Relaxed point defects in Bi5CuS8 (C2)

Each is one defect in a periodic cell, named by the atoms that it adds and removes. Nearby atoms may have rearranged, and its site needn't be the most stable one. Unless it was free, the lattice is the bulk crystal's, which may come from another functional.

S in place of one Cu atom (Bi25Cu4S41, charge +2, atomic moments summing to 0.8 μB), loosely relaxed in r2SCAN:
70
Lattice="-6.5772 10.134 0.0065 -6.5772 -10.134 0.0065 -5.9005 0 13.0038" pbc="T T T"
Bi -6.567 -2.043 0.009
Bi -13.101 -0.048 0.026
Bi -6.551 2.016 0.007
Bi -6.557 6.064 0.007
S -4.786 -4.064 0.858
S -11.402 -2.065 0.901
S -4.789 -0.014 0.852
S -4.805 4.018 0.857
S -11.425 1.991 0.986
Bi -2.814 2.035 1.734
Bi -2.906 -2.01 1.934
Bi -9.512 -4.071 2.006
Bi -9.505 0.001 1.97
Bi -9.499 4.039 1.99
S -7.753 -6.097 2.492
S -7.783 -2.06 2.543
S -1.211 -0.007 2.536
S -7.781 1.993 2.548
S -7.782 6.059 2.534
S -3.918 2.293 4.35
S -10.503 -4.035 4.533
S -3.917 -1.961 4.501
S -10.487 0.016 4.545
S -10.508 4.062 4.494
Bi -5.746 -3.848 4.595
Bi -12.371 2.007 4.703
Bi -12.434 -1.951 4.752
Bi -6.099 0.066 4.847
Bi -6.026 4.278 4.844
S -7.851 -6.321 5.855
S -7.558 -2.054 5.853
S -14.1 -0.126 5.921
S -7.654 1.999 5.922
S -7.72 6.109 5.92
S -9.35 -7.771 6.057
Cu -9.523 -3.335 6.533
Cu -9.611 4.871 6.528
Cu -9.534 8.918 6.515
Cu -9.554 0.789 6.576
S -11.449 -2.146 7.131
S -4.876 0.007 7.11
S -11.499 1.993 7.136
S -11.607 5.91 7.05
S -11.624 -5.996 7.219
Bi -13.213 -3.977 8.299
Bi -6.544 -1.963 8.256
Bi -13.073 0.012 8.314
Bi -6.61 2.158 8.295
Bi -13.263 4.01 8.341
S -8.507 -4.022 8.488
S -15.169 -1.948 8.52
S -8.533 -0.026 8.502
S -8.606 4.073 8.496
S -14.979 1.936 8.778
S -11.285 6.063 10.444
S -11.214 -6.094 10.474
S -11.261 -2.043 10.476
S -17.837 -0.01 10.503
S -11.257 2.018 10.47
Bi -9.519 -4.064 11.004
Bi -16.114 -2.027 11.002
Bi -9.519 -0.03 10.998
Bi -9.552 4.069 10.996
Bi -16.082 2.008 11.168
S -14.218 4.035 12.144
S -14.217 -4.068 12.16
S -7.656 -2.039 12.17
S -14.253 -0.032 12.209
S -7.635 2.017 12.153
Bi -12.435 -6.044 12.991

S in place of one Bi atom (Bi24Cu5S41, charge +1), loosely relaxed in r2SCAN:
70
Lattice="-6.5772 10.134 0.0065 -6.5772 -10.134 0.0065 -5.9005 0 13.0038" pbc="T T T"
S -4.82 -4.125 0.803
S -11.41 -2.078 0.818
S -4.844 -0.052 0.835
S -11.406 1.964 0.797
S -4.854 3.966 0.835
Bi -2.934 -2.044 1.916
Bi -9.509 -4.106 1.987
Bi -2.931 1.995 1.992
Bi -9.554 -0.034 2.053
Bi -9.534 4.044 2.085
S -7.798 -6.133 2.542
S -7.79 -2.103 2.513
S -1.234 -0.077 2.521
S -7.782 1.972 2.499
S -7.782 6.037 2.503
S -10.479 -4.037 4.487
S -3.902 -2.024 4.506
S -10.519 0.087 4.482
S -3.904 2.029 4.505
S -10.397 4.16 4.566
Bi -5.749 -3.939 4.712
Bi -12.418 -1.786 4.71
Bi -5.915 0.121 4.747
Bi -5.856 4.177 4.72
S -12.609 2.401 5.413
S -7.541 -2.08 5.843
S -14.23 -0.097 5.907
S -7.577 1.992 5.864
S -7.536 6.029 5.872
S -7.485 -6.407 5.967
Cu -9.494 -3.2 6.432
Cu -9.582 0.883 6.451
Cu -9.426 4.858 6.496
Cu -9.517 8.84 6.532
Cu -9.524 -7.512 6.563
S -11.421 -6.16 7.107
S -11.421 -2.046 7.096
S -4.875 -0.057 7.117
S -11.498 2.068 7.111
S -11.488 5.989 7.163
Bi -13.043 -3.962 8.217
Bi -6.589 -1.896 8.218
Bi -6.59 2.137 8.247
Bi -13.263 0.015 8.296
S -8.552 -4.079 8.436
S -8.582 0.048 8.444
S -15.097 -2.026 8.522
S -8.511 4.096 8.503
Bi -13.161 4.232 8.515
S -15.107 2.039 8.56
S -11.264 -2.072 10.444
S -11.259 1.997 10.4
S -11.274 6.022 10.45
S -11.285 -6.132 10.464
S -17.855 -0.041 10.476
Bi -9.534 -0.025 10.949
Bi -9.557 -4.107 11.013
Bi -9.519 4.023 11.015
Bi -16.107 -2.032 11.072
Bi -16.152 1.988 11.095
S -14.216 4.011 12.029
S -14.253 -4.097 12.116
S -7.701 -2.087 12.143
S -14.243 -0.075 12.053
S -7.686 1.977 12.131
Bi -12.499 -6.129 13.007
Bi -12.489 -2.061 12.984
Bi -12.487 1.987 12.969
Bi -12.491 6.023 12.978
Bi -12.488 10.097 12.998

Cu in place of one S atom (Bi25Cu6S39, charge +1), loosely relaxed in r2SCAN:
70
Lattice="-6.5772 10.134 0.0065 -6.5772 -10.134 0.0065 -5.9005 0 13.0038" pbc="T T T"
Bi -6.52 -6.091 0.011
Bi -6.544 -2.036 0.018
Bi -13.127 -0.036 0.024
S -11.345 1.97 0.848
S -4.774 -4.067 0.855
S -11.37 -2.071 0.924
S -4.787 -0.023 0.895
S -4.777 4.016 0.887
Bi -9.497 -4.064 2.004
Bi -2.918 -2.027 1.972
Bi -9.494 -0.003 1.979
Bi -2.927 2.002 1.973
Bi -9.468 4.051 1.968
S -1.183 -0.032 2.536
S -7.761 2.003 2.545
S -7.768 6.047 2.55
S -7.768 -2.061 2.553
S -7.804 -6.133 2.729
S -3.902 -1.96 4.488
S -10.543 0.071 4.491
S -3.899 2.046 4.529
S -10.496 4.091 4.493
S -10.196 -4.345 4.615
Bi -5.852 -3.866 4.706
Bi -12.351 2.126 4.661
Bi -12.558 -1.909 4.818
Bi -5.897 0.11 4.764
Bi -5.891 4.117 4.785
Cu -8.282 -5.814 5.079
S -7.564 -2.023 5.859
S -14.185 -0.101 5.864
S -7.602 1.986 5.891
S -7.593 6.021 5.895
Cu -9.529 -3.113 6.444
Cu -9.561 0.865 6.535
Cu -9.573 4.884 6.518
Cu -9.541 8.898 6.52
Cu -9.777 -7.612 6.641
S -11.482 -2.067 7.134
S -4.891 -0.055 7.137
S -11.537 2.035 7.086
S -11.544 5.998 7.095
S -11.5 -6.14 7.185
Bi -13.604 4.153 7.616
Bi -13.137 0.105 8.245
Bi -13.187 -3.957 8.29
Bi -6.581 -1.957 8.254
Bi -6.635 2.126 8.284
S -8.663 -3.945 8.443
S -15.131 -2.007 8.517
S -8.583 0.018 8.482
S -15.208 1.921 8.466
S -8.573 4.091 8.492
S -11.239 -2.034 10.491
S -17.808 -0.037 10.502
S -11.237 2 10.466
S -11.236 6.078 10.47
S -11.276 -6.109 10.553
Bi -9.483 -4.048 10.993
Bi -16.084 -2.059 11.026
Bi -9.509 0.004 10.995
Bi -16.076 1.993 11.027
Bi -9.537 4.049 11.002
S -7.618 -2.076 12.133
S -14.189 -4.1 12.202
S -14.204 -0.002 12.163
S -7.625 2.016 12.206
S -14.217 4.031 12.185
Bi -12.444 2.02 13.005
Bi -12.44 6.058 13.005

Cu in place of one S atom (Bi25Cu6S39, charge +3), loosely relaxed in r2SCAN:
70
Lattice="-6.5772 10.134 0.0065 -6.5772 -10.134 0.0065 -5.9005 0 13.0038" pbc="T T T"
Bi -6.626 -6.06 0.026
Bi -6.529 -2.067 0.046
Bi -6.56 1.981 0.059
Bi -6.541 6.033 0.069
Bi -6.638 10.011 0.054
S -11.304 1.97 0.759
S -4.792 -4.102 0.885
S -4.79 -0.071 0.899
S -4.788 3.989 0.894
S -11.407 -2.108 0.997
Bi -9.509 -4.085 2.01
Bi -9.439 -0.083 2.019
Bi -2.928 2.011 1.979
Bi -9.462 4.051 2.013
Bi -2.945 -2.056 2.06
S -7.766 -6.14 2.573
S -7.743 -2.102 2.582
S -7.775 1.97 2.592
S -7.768 6.026 2.608
S -7.777 10.074 2.607
S -3.945 2.113 4.446
S -10.467 -0.034 4.549
S -10.453 4.092 4.55
S -10.539 -4.073 4.562
S -3.928 -2.024 4.611
Bi -5.846 -3.894 4.743
Bi -12.436 -1.954 4.731
Bi -12.269 2.102 4.726
Bi -5.912 0.096 4.826
Bi -6.222 4.146 4.889
Cu -8.607 -8.277 5.616
Cu -9.801 -5.989 5.742
S -7.553 -2.064 5.912
S -7.583 -6.247 5.959
S -14.228 -0.098 6.025
S -7.614 1.946 5.962
S -7.688 6.094 5.966
Cu -9.451 -3.379 6.48
Cu -9.53 0.787 6.557
Cu -9.557 4.821 6.589
Cu -9.567 8.875 6.659
S -11.588 -6.095 7.192
S -11.455 -2.109 7.155
S -4.883 -0.015 7.196
S -11.439 1.943 7.164
S -11.465 5.998 7.189
Bi -12.856 -0.134 8.243
Bi -6.601 -1.874 8.314
Bi -13.076 4.281 8.287
Bi -13.239 -4.052 8.362
Bi -6.588 2.072 8.357
S -8.529 -4.03 8.519
S -8.56 0.009 8.539
S -15.116 -2.009 8.613
S -8.557 4.05 8.551
S -11.246 -6.129 10.529
S -11.247 -2.067 10.508
S -11.249 1.964 10.523
S -11.275 6.022 10.531
S -17.845 -0.043 10.559
Bi -9.53 -4.106 11.049
Bi -16.107 -2.058 11.065
Bi -9.521 -0.032 11.085
Bi -9.545 4.004 11.077
Bi -16.205 1.971 11.345
S -14.248 -4.095 12.22
S -7.657 -2.09 12.233
S -14.247 -0.052 12.239
S -7.619 1.966 12.153
S -14.24 3.993 12.221

Cu in place of one S atom (Bi25Cu6S39, charge -1), loosely relaxed in r2SCAN:
70
Lattice="-6.5772 10.134 0.0065 -6.5772 -10.134 0.0065 -5.9005 0 13.0038" pbc="T T T"
Bi -6.604 5.984 0.032
Bi -6.595 -2.024 0.079
Bi -13.047 0.004 0.09
S -11.352 -2.021 0.925
S -4.801 -0.045 0.908
S -4.814 3.97 0.89
S -4.762 -4.135 0.956
S -11.47 1.965 1.245
Bi -9.524 -4.101 2.013
Bi -2.921 -2.066 1.962
Bi -9.547 -0.006 2.008
Bi -2.935 2.013 1.98
Bi -9.55 4.005 1.997
S -1.198 -0.057 2.541
S -7.807 -6.117 2.577
S -7.786 -2.117 2.608
S -7.756 1.974 2.554
S -7.782 6.027 2.573
S -4.002 2.032 4.445
S -10.554 -4.057 4.53
S -3.969 -2.05 4.505
S -10.48 -0.002 4.581
S -10.495 4.052 4.552
Bi -5.895 -3.965 4.72
Bi -5.972 0.082 4.728
Bi -6.048 4.207 4.739
Bi -12.417 -1.945 4.832
Bi -12.423 2.073 4.765
S -7.595 -2.136 5.922
S -7.609 1.947 5.917
S -7.624 6.066 5.933
S -7.57 -6.185 5.954
S -14.245 -0.016 5.982
Cu -9.641 -6.894 6.184
Cu -9.539 8.684 6.512
Cu -9.54 -3.251 6.597
Cu -9.551 0.801 6.581
Cu -9.503 4.83 6.555
S -11.545 -6.09 7.102
S -4.916 -0.101 7.1
S -11.442 -2.091 7.183
S -11.498 1.957 7.192
S -11.435 5.997 7.153
Cu -9.386 -9.18 7.259
Bi -12.976 4.156 8.249
Bi -13.096 -3.928 8.319
Bi -6.661 -1.968 8.341
Bi -6.528 2.116 8.286
S -8.54 0.007 8.544
Bi -13.396 0.225 8.487
S -8.517 4.045 8.535
S -8.518 -4.076 8.56
S -15.129 -2.035 8.575
Bi -16.021 1.9 9.723
S -11.351 -5.906 10.486
S -11.243 -2.026 10.536
S -17.725 -0.066 10.458
S -11.218 1.983 10.514
S -11.24 6.009 10.512
Bi -9.564 -4.101 11.075
Bi -16.094 -2.061 11.103
Bi -9.511 -0.042 11.076
Bi -9.481 4.008 11.058
S -7.606 -2.029 12.226
S -7.586 2.001 12.151
S -14.222 4.057 12.244
S -14.216 -4.135 12.259
S -14.222 -0.118 12.271
Bi -12.399 -6.111 12.994
Bi -12.541 1.99 13.008

Cu in place of one S atom (Bi25Cu6S39, charge -3), loosely relaxed in r2SCAN:
70
Lattice="-6.5772 10.134 0.0065 -6.5772 -10.134 0.0065 -5.9005 0 13.0038" pbc="T T T"
Bi -6.65 2.008 0.034
Bi -6.629 -1.989 0.09
Bi -6.626 6.008 0.083
S -4.795 -4.131 0.94
S -11.367 -1.99 0.943
S -4.826 -0.027 0.939
S -4.825 4.019 0.931
S -11.444 2.01 1.217
Bi -9.517 -4.102 2.014
Bi -2.927 -2.001 2.011
Bi -9.593 0.024 2.008
Bi -9.59 4.008 2.028
Bi -2.934 2.011 2.057
S -7.813 -6.106 2.579
S -7.799 -2.073 2.597
S -1.222 -0.03 2.576
S -7.77 1.999 2.586
S -7.78 6.067 2.596
S -10.511 -4.115 4.524
S -3.938 -1.959 4.494
S -10.483 -0.013 4.583
S -3.938 2.008 4.552
S -10.473 4.05 4.59
Bi -5.899 -4.015 4.829
Bi -12.438 -1.98 4.804
Bi -6.022 -0.005 4.76
Bi -6.006 4.17 4.775
Bi -12.429 2.07 4.863
S -7.585 -2.119 5.941
S -7.628 1.936 5.941
S -7.617 6.053 5.93
S -7.484 -6.081 5.969
S -14.106 -0.085 6.001
Cu -9.543 -9.245 6.491
Cu -9.533 -6.841 6.506
Cu -9.473 8.489 6.522
Cu -9.526 -3.311 6.57
Cu -9.553 0.776 6.628
Cu -9.525 4.846 6.591
S -4.95 -0.065 7.127
S -11.374 6.151 7.135
S -11.563 -6.097 7.151
S -11.419 -2.173 7.151
S -11.44 1.962 7.229
Bi -13.092 -3.968 8.327
Bi -6.497 -2.095 8.339
Bi -6.589 2.04 8.315
Bi -13.209 0.159 8.477
Bi -13.304 3.98 8.482
S -8.539 -4.028 8.578
S -15.108 -2.026 8.586
S -8.515 -0.03 8.573
S -8.544 4.052 8.551
Bi -15.582 2.001 9.013
S -11.389 -5.907 10.485
S -11.236 -2.033 10.546
S -11.25 2.009 10.538
S -11.237 6.07 10.543
S -11.387 9.961 10.483
Bi -9.608 -4.141 11.075
Bi -16.184 -1.958 11.065
Bi -9.503 -0.033 11.061
Bi -9.507 4.059 11.051
S -7.622 2.016 12.127
S -7.643 -2.006 12.248
S -14.21 4.07 12.25
S -14.238 -4.106 12.262
S -14.216 -0.042 12.26
Bi -12.411 -6.093 12.957
Bi -18.984 -0.015 12.967

Cu in place of one S atom (Bi25Cu6S39, charge +2, atomic moments summing to 0.8 μB), loosely relaxed in r2SCAN:
70
Lattice="-6.5772 10.134 0.0065 -6.5772 -10.134 0.0065 -5.9005 0 13.0038" pbc="T T T"
Bi -6.526 -6.106 0.032
Bi -6.524 -2.024 0.011
Bi -13.123 -0.039 0.027
S -4.74 -4.063 0.815
S -11.343 -2.095 0.926
S -4.766 -0.03 0.888
S -11.332 1.956 0.869
S -4.754 4.013 0.877
Bi -9.479 -4.053 1.935
Bi -9.455 -0.013 1.949
Bi -2.888 -2.029 1.959
Bi -2.896 2.013 2.012
Bi -9.43 4.049 1.965
S -7.748 -2.066 2.539
S -7.733 1.993 2.545
S -7.74 6.046 2.553
S -7.744 10.095 2.55
S -7.797 -6.131 2.831
S -10.376 -4.206 4.535
S -3.882 -1.94 4.506
S -10.493 0.03 4.503
S -3.902 2.104 4.544
S -10.467 4.084 4.473
Bi -5.802 -3.787 4.645
Bi -12.204 2.012 4.551
Bi -12.572 -1.969 4.81
Bi -5.899 0.144 4.763
Bi -5.973 4.109 4.809
Cu -8.645 -5.68 5.011
S -7.548 -2.004 5.836
S -14.156 -0.094 5.855
S -7.609 1.99 5.907
S -7.624 6.036 5.917
Cu -9.519 -3.32 6.47
Cu -9.61 4.866 6.534
Cu -9.514 8.938 6.529
Cu -9.574 0.861 6.555
Cu -9.906 -7.789 6.733
S -11.559 2.085 7.046
S -11.45 -2.104 7.118
S -4.86 0 7.131
S -11.595 5.956 7.068
S -11.519 -6.142 7.194
Bi -13.737 4.196 7.473
Bi -6.556 -1.937 8.23
Bi -13.113 0.148 8.219
Bi -13.186 -3.938 8.309
Bi -6.665 2.148 8.318
S -8.614 -3.935 8.474
S -15.115 -1.982 8.521
S -8.578 0.01 8.477
S -15.159 1.975 8.502
S -8.583 4.106 8.493
S -11.219 -2.048 10.494
S -17.796 -0.039 10.509
S -11.224 1.986 10.46
S -11.227 6.075 10.463
S -11.287 -6.115 10.594
Bi -16.076 -2.063 11.017
Bi -9.5 -0.004 10.997
Bi -9.541 4.047 10.999
Bi -9.5 -4.058 11.08
Bi -16.07 1.991 11.075
S -14.181 -4.113 12.221
S -7.619 -2.085 12.161
S -14.2 0.001 12.186
S -7.608 2.005 12.227
S -14.205 4.023 12.185
Bi -12.419 2.016 13.002
Bi -12.424 6.05 13.006

Cu in place of one S atom (Bi25Cu6S39, charge -2, atomic moments summing to 0.7 μB), loosely relaxed in r2SCAN:
70
Lattice="-6.5772 10.134 0.0065 -6.5772 -10.134 0.0065 -5.9005 0 13.0038" pbc="T T T"
Bi -6.639 2.005 0.045
Bi -6.621 -1.992 0.085
Bi -6.619 5.997 0.077
S -4.786 -4.132 0.94
S -11.36 -2.003 0.948
S -4.813 -0.038 0.923
S -4.815 4.01 0.923
S -11.444 1.999 1.231
Bi -9.498 -4.103 2.012
Bi -2.91 -2.012 2.008
Bi -9.583 0.019 2.009
Bi -2.891 2.01 1.993
Bi -9.587 4.001 2.037
S -7.799 -6.113 2.592
S -7.79 -2.079 2.605
S -1.218 -0.035 2.589
S -7.77 1.993 2.602
S -7.777 6.056 2.603
S -10.526 -4.101 4.537
S -3.953 -1.97 4.514
S -3.977 2.027 4.477
S -10.474 -0.023 4.597
S -10.477 4.059 4.602
Bi -5.852 -3.986 4.833
Bi -12.388 -2 4.814
Bi -6.081 0 4.782
Bi -6.073 4.17 4.791
Bi -12.422 2.062 4.86
S -7.493 -6.124 6.011
S -7.571 -2.104 5.961
S -14.113 -0.049 6.018
S -7.65 1.949 5.956
S -7.632 6.051 5.96
Cu -9.583 -9.277 6.244
Cu -9.595 -6.751 6.271
Cu -9.489 8.467 6.545
Cu -9.519 -3.301 6.584
Cu -9.566 0.776 6.642
Cu -9.539 4.852 6.617
S -11.571 -6.115 7.147
S -4.94 -0.028 7.124
S -11.424 -2.16 7.176
S -11.45 1.964 7.242
S -11.4 6.125 7.166
Bi -6.615 2.044 8.342
Bi -13.11 -3.96 8.357
Bi -6.509 -2.078 8.368
Bi -13.198 0.156 8.488
Bi -13.271 4.017 8.513
S -8.516 -4.013 8.588
S -15.101 -2.026 8.595
S -8.517 -0.031 8.58
S -8.541 4.06 8.572
Bi -15.609 2.037 8.87
S -11.356 -5.934 10.49
S -11.255 2 10.55
S -11.346 9.984 10.501
S -11.239 -2.041 10.551
S -11.239 6.067 10.55
Bi -9.599 -4.142 11.097
Bi -16.177 -1.966 11.087
Bi -9.511 -0.038 11.083
Bi -9.512 4.053 11.078
S -7.617 2.007 12.134
S -14.208 4.056 12.235
S -14.232 -4.123 12.268
S -7.637 -2.008 12.259
S -14.219 -0.043 12.256
Bi -12.393 -6.101 12.961
Bi -18.963 -0.021 12.978

Cu in place of one Bi atom (Bi24Cu6S40, charge -2), loosely relaxed in r2SCAN:
70
Lattice="-6.5772 10.134 0.0065 -6.5772 -10.134 0.0065 -5.9005 0 13.0038" pbc="T T T"
Bi -6.594 -2.043 0.013
S -4.77 -4.176 0.899
S -11.337 -2.014 0.905
S -4.806 -0.039 0.878
S -4.795 3.968 0.877
S -11.486 1.967 1.245
Bi -9.51 -4.081 1.992
Bi -2.943 -2.058 1.996
Bi -9.545 -0.003 1.983
Bi -2.934 1.997 1.986
Bi -9.532 4.007 1.975
S -7.802 -6.12 2.54
S -1.229 -0.084 2.538
S -7.734 1.975 2.536
S -7.786 -2.106 2.56
S -7.78 6.036 2.551
S -10.494 -4.044 4.508
S -3.93 -2.009 4.5
S -10.475 0.011 4.539
S -3.935 2.049 4.503
S -10.469 4.079 4.525
Bi -5.904 0.108 4.744
Bi -12.415 2.143 4.715
Bi -5.905 4.181 4.74
Bi -5.924 -3.968 4.768
Bi -12.471 -1.896 4.768
S -7.575 -6.128 5.864
S -7.584 -2.09 5.908
S -14.169 -0.052 5.878
S -7.591 1.969 5.897
S -7.586 6.04 5.899
Cu -9.532 -7.336 6.504
Cu -9.536 -3.222 6.515
Cu -9.535 0.826 6.548
Cu -9.529 4.897 6.533
Cu -9.531 8.927 6.49
S -11.461 -6.119 7.124
S -11.46 -2.074 7.14
S -4.888 -0.058 7.126
S -11.477 1.979 7.135
S -11.48 6.023 7.144
Bi -13.12 -3.929 8.275
Bi -6.542 -1.929 8.283
Bi -13.264 0.189 8.289
Bi -6.561 2.152 8.276
Bi -13.222 4.114 8.282
S -8.56 -4.043 8.504
S -15.141 -2.001 8.501
S -8.532 0.012 8.52
S -15.169 2.082 8.515
S -8.547 4.081 8.51
Cu -10.205 -8.145 10.043
S -11.223 -6.199 10.503
S -11.218 -2.098 10.503
S -17.778 0.038 10.526
S -11.222 1.985 10.481
S -11.223 6.057 10.496
Bi -9.522 -4.212 11.01
Bi -16.088 -1.946 11.016
Bi -9.498 -0.056 11.027
Bi -9.502 4.045 11.03
S -7.626 1.977 12.14
S -14.187 -4.129 12.178
S -7.603 -2.062 12.161
S -14.186 -0.089 12.202
S -14.182 4.057 12.183
Bi -12.395 -6.158 12.984
Bi -18.967 -0.008 13.008
Bi -12.497 1.997 12.988
Bi -12.493 6.003 13.004

Bi in place of one S atom (Bi26Cu5S39, charge -1), relaxed in r2SCAN:
70
Lattice="-6.5772 10.134 0.0065 -6.5772 -10.134 0.0065 -5.9005 0 13.0038" pbc="T T T"
Bi -6.56 -6.116 0.019
Bi -6.578 -2.059 0.019
Bi -6.578 2.002 0.005
Bi -13.137 -0.019 0.061
S -4.816 4.021 0.846
S -4.839 -4.114 0.896
S -11.415 -2.03 0.931
S -4.826 -0.047 0.882
S -11.538 1.976 1.217
Bi -9.515 -4.104 1.992
Bi -2.951 -2.021 2.021
Bi -9.555 -0.016 2.026
Bi -2.991 2.013 1.963
Bi -9.554 4.02 2.018
S -7.819 -6.118 2.528
S -7.795 -2.076 2.541
S -7.794 1.998 2.543
S -7.799 6.03 2.538
S -1.252 -0.041 2.555
S -3.989 2.085 4.394
S -10.449 -4.24 4.473
S -3.872 -1.942 4.492
S -10.446 4.029 4.542
S -10.46 -0.03 4.556
Bi -5.883 0.039 4.725
Bi -5.864 -3.989 4.787
Bi -12.457 -1.978 4.806
Bi -12.391 2.057 4.761
Bi -6.134 4.095 4.754
Cu -9.669 -6.14 5.684
S -7.442 -6.071 5.874
S -7.571 -2.131 5.881
S -14.063 -0.149 5.923
S -7.605 1.919 5.898
S -7.646 6.056 5.899
Cu -9.479 -3.384 6.5
Cu -9.488 8.942 6.529
Cu -9.545 0.771 6.587
Cu -9.528 4.84 6.553
S -11.551 -6.121 7.08
S -11.373 -2.232 7.107
S -4.893 -0.096 7.105
S -11.386 6.103 7.107
S -11.439 1.969 7.154
Bi -6.477 -2.074 8.234
Bi -15.496 1.988 8.18
Bi -13.106 -3.983 8.253
Bi -6.609 2.042 8.286
Bi -13.112 0.106 8.373
Bi -13.241 4.029 8.407
S -8.521 -4.062 8.541
S -15.093 -2.011 8.539
S -8.513 -0.032 8.51
S -8.545 4.023 8.5
S -11.263 -6.072 10.501
S -11.233 -2.072 10.488
S -17.847 -0.051 10.533
S -11.253 1.991 10.492
S -11.23 6.088 10.486
Bi -9.513 -4.077 11.038
Bi -16.078 -2.042 11.011
Bi -9.49 -0.028 10.998
Bi -9.502 4.028 11.001
Bi -16.11 2.003 11.075
S -7.626 2.003 12.049
S -14.202 -4.107 12.128
S -7.628 -2.04 12.131
S -14.209 -0.036 12.175
S -14.191 4.047 12.153
Bi -12.471 6.074 13.007

Bi in place of one Cu atom (Bi26Cu4S40, charge +2), relaxed in r2SCAN:
70
Lattice="-6.5772 10.134 0.0065 -6.5772 -10.134 0.0065 -5.9005 0 13.0038" pbc="T T T"
Bi -6.575 10.064 0.005
S -4.802 -0.064 0.82
S -4.806 4.006 0.81
S -4.812 -4.108 0.852
S -11.408 -2.081 0.888
S -11.441 1.976 0.975
Bi -2.902 2.003 1.743
Bi -9.523 -4.086 1.99
Bi -2.938 -2.03 1.98
Bi -9.522 -0.032 1.99
Bi -9.51 4.041 1.995
S -7.816 -6.137 2.521
S -7.788 -2.087 2.54
S -1.234 -0.036 2.52
S -7.798 1.968 2.538
S -7.778 6.038 2.544
S -4.222 2.052 4.076
S -10.544 -4.007 4.52
S -3.942 -1.948 4.481
S -10.483 0.008 4.518
S -10.475 4.105 4.52
Bi -5.824 -3.868 4.707
Bi -12.403 -1.958 4.712
Bi -6.073 0.087 4.715
Bi -12.364 2.154 4.713
Bi -6.029 4.215 4.758
S -7.549 -6.131 5.886
S -7.577 -2.076 5.896
S -14.183 0.012 5.95
S -7.631 2.002 5.888
S -7.622 6.096 5.905
Bi -9.53 -7.997 6.509
Cu -9.524 -3.253 6.514
Cu -9.528 0.804 6.506
Cu -9.53 4.897 6.51
Cu -9.543 8.916 6.508
S -11.503 -6.119 7.127
S -11.47 -2.077 7.116
S -4.877 0.022 7.062
S -11.422 1.995 7.125
S -11.434 6.093 7.106
Bi -13.229 -3.871 8.302
Bi -6.65 -1.958 8.304
Bi -12.987 0.08 8.293
Bi -6.691 2.154 8.299
Bi -13.019 4.207 8.254
S -8.499 -4.003 8.5
S -15.12 -1.949 8.519
S -8.569 0.011 8.49
S -8.579 4.107 8.492
S -14.83 2.057 8.938
S -11.232 -6.121 10.492
S -11.266 -2.075 10.473
S -17.82 -0.024 10.492
S -11.255 1.984 10.475
S -11.273 6.052 10.467
Bi -9.529 -4.089 11.029
Bi -16.114 -2.036 11.022
Bi -9.533 -0.035 11.022
Bi -9.542 4.039 11.019
Bi -16.149 1.995 11.27
S -7.612 1.984 12.038
S -7.643 -2.067 12.127
S -14.241 -4.098 12.159
S -14.249 -0.054 12.189
S -14.246 4.013 12.202
Bi -12.477 -6.079 13.007
Bi -12.477 -2.072 13.006
Bi -12.477 1.991 13.007
Bi -12.474 6.055 13.008
